Relaxed structures: ZnO/Cd0.0625Zn0.9375O on Mg0.3125Zn0.6875O(0001)

Each layer is strained to the substrate's lattice, and an alloy is one quasirandom cell.

A superlattice of the two layers (Cd2O48Zn46), relaxed in r2SCAN:
96
Lattice="6.46 0 0 -3.23 5.5945 0 0 0 31.4793" pbc="T T T"
O 3.23 3.73 0.619
O 1.63 0.924 0.675
O 4.83 0.924 0.675
O 0 3.747 0.675
Zn 0 1.865 1.263
Zn 3.23 1.879 1.298
Zn -1.627 4.655 1.299
Zn 1.627 4.655 1.298
O 0 1.865 3.243
O 3.23 1.872 3.266
O -1.621 4.658 3.266
O 1.621 4.658 3.266
Zn 1.611 0.934 3.884
Zn 4.848 0.934 3.884
Zn 0 3.725 3.884
Zn 3.23 3.73 3.915
O 1.614 0.933 5.857
O 4.846 0.933 5.857
O 0 3.728 5.857
O 3.23 3.73 5.881
Zn 0 1.865 6.494
Zn 3.23 1.859 6.496
Zn -1.61 4.665 6.496
Zn 1.61 4.665 6.496
O 0 1.865 8.465
O 3.23 1.861 8.467
O -1.611 4.664 8.467
O 1.611 4.664 8.467
Zn 1.613 0.934 9.101
Zn 4.847 0.934 9.101
Zn 0 3.727 9.101
Zn 3.23 3.73 9.083
O 3.23 3.73 11.048
O 1.612 0.934 11.073
O 4.849 0.934 11.073
O 0 3.726 11.073
Zn 0 1.865 11.721
Zn 3.23 1.873 11.689
Zn -1.622 4.658 11.689
Zn 1.622 4.658 11.689
O 0 1.865 13.698
O 3.23 1.883 13.656
O -1.631 4.653 13.656
O 1.631 4.653 13.656
Zn 1.633 0.922 14.281
Zn 4.827 0.922 14.281
Zn 3.23 3.73 14.337
Zn 0 3.751 14.281
O 1.724 0.869 16.237
O 4.736 0.87 16.237
O 0 3.856 16.237
O 3.23 3.73 16.328
Cd 0 1.865 17.034
Zn 3.23 1.862 16.961
Zn -1.612 4.664 16.961
Zn 1.613 4.664 16.961
O 3.23 1.858 18.95
O -1.609 4.666 18.95
O 1.609 4.665 18.95
O 0 1.865 19.202
Zn 3.23 3.73 19.581
Zn 1.648 0.914 19.662
Zn 4.812 0.914 19.662
Zn 0 3.768 19.662
O 1.627 0.925 21.629
O 4.833 0.925 21.629
O 0 3.744 21.629
O 3.23 3.73 21.558
Zn 0 1.865 22.229
Zn 3.23 1.885 22.246
Zn -1.632 4.652 22.246
Zn 1.632 4.652 22.246
O 0 1.865 24.218
O 3.23 1.887 24.207
O -1.634 4.651 24.207
O 1.634 4.651 24.207
Zn 1.627 0.926 24.82
Zn 4.833 0.926 24.82
Zn 0 3.744 24.82
Zn 3.23 3.73 24.893
O 1.724 0.87 26.774
O 4.737 0.87 26.774
O 0 3.855 26.774
O 3.23 3.73 26.875
Zn 3.23 1.86 27.495
Zn -1.611 4.664 27.495
Zn 1.611 4.665 27.495
Cd 0 1.865 27.569
O 3.23 1.861 29.482
O -1.612 4.664 29.482
O 1.612 4.664 29.482
O 0 1.865 29.734
Zn 3.23 3.73 30.122
Zn 1.649 0.913 30.186
Zn 4.811 0.913 30.186
Zn 0 3.769 30.186

A superlattice of the two layers (CdO48Zn47), relaxed in r2SCAN:
96
Lattice="6.46 0 0 -3.23 5.5945 0 0 0 31.4793" pbc="T T T"
O -0.001 1.865 0.627
O 3.229 1.87 0.658
O -1.62 4.66 0.658
O 1.618 4.66 0.658
Zn 1.608 0.936 1.283
Zn 4.85 0.936 1.283
Zn -0.001 3.723 1.283
Zn 3.229 3.73 1.307
O 1.613 0.933 3.262
O 4.846 0.933 3.262
O 0 3.728 3.262
O 3.229 3.73 3.279
Zn 0 1.865 3.906
Zn 3.23 1.861 3.906
Zn -1.612 4.664 3.906
Zn 1.611 4.664 3.906
O 0 1.865 5.882
O 3.23 1.863 5.882
O -1.614 4.663 5.882
O 1.614 4.663 5.882
Zn 1.615 0.932 6.52
Zn 4.845 0.932 6.519
Zn 0 3.729 6.519
Zn 3.23 3.729 6.515
O 1.615 0.932 8.496
O 4.846 0.932 8.496
O 0.001 3.729 8.496
O 3.231 3.729 8.492
Zn 0.001 1.864 9.135
Zn 3.231 1.865 9.132
Zn -1.615 4.661 9.132
Zn 1.617 4.661 9.132
O 0.001 1.864 11.11
O 3.231 1.865 11.107
O -1.615 4.661 11.107
O 1.616 4.661 11.107
Zn 1.617 0.931 11.741
Zn 4.845 0.931 11.741
Zn 0.001 3.731 11.741
Zn 3.231 3.729 11.744
O 1.617 0.932 13.716
O 4.845 0.932 13.716
O 0.001 3.731 13.716
O 3.231 3.729 13.719
Zn 0.001 1.865 14.346
Zn 3.231 1.863 14.354
Zn -1.613 4.663 14.354
Zn 1.615 4.663 14.354
O 0.001 1.865 16.32
O 3.231 1.861 16.328
O -1.612 4.664 16.328
O 1.613 4.664 16.328
Zn 1.612 0.934 16.963
Zn 4.849 0.934 16.963
Zn 0.001 3.726 16.963
Zn 3.231 3.73 16.95
O 1.612 0.934 18.937
O 4.849 0.934 18.937
O 0 3.726 18.937
O 3.23 3.73 18.917
Zn 0 1.865 19.585
Zn 3.23 1.872 19.557
Zn -1.621 4.659 19.557
Zn 1.622 4.658 19.557
O 3.23 1.883 21.527
O -1.63 4.653 21.527
O 1.63 4.654 21.527
O 0 1.865 21.567
Zn 1.632 0.923 22.155
Zn 4.828 0.923 22.155
Zn 0 3.749 22.155
Zn 3.23 3.73 22.212
O 1.723 0.87 24.114
O 4.737 0.87 24.115
O 0 3.854 24.115
O 3.23 3.73 24.205
Zn 3.23 1.862 24.841
Zn -1.613 4.664 24.841
Zn 1.612 4.664 24.841
Cd 0 1.865 24.921
O 3.229 1.862 26.836
O -1.613 4.664 26.836
O 1.612 4.664 26.836
O -0.001 1.865 27.093
Zn 3.229 3.73 27.487
Zn 1.649 0.913 27.551
Zn 4.809 0.912 27.551
Zn -0.001 3.77 27.551
O 1.63 0.924 29.526
O 4.828 0.924 29.525
O -0.001 3.748 29.525
O 3.229 3.73 29.475
Zn -0.001 1.865 30.116
Zn 3.229 1.878 30.164
Zn -1.627 4.656 30.164
Zn 1.625 4.656 30.164
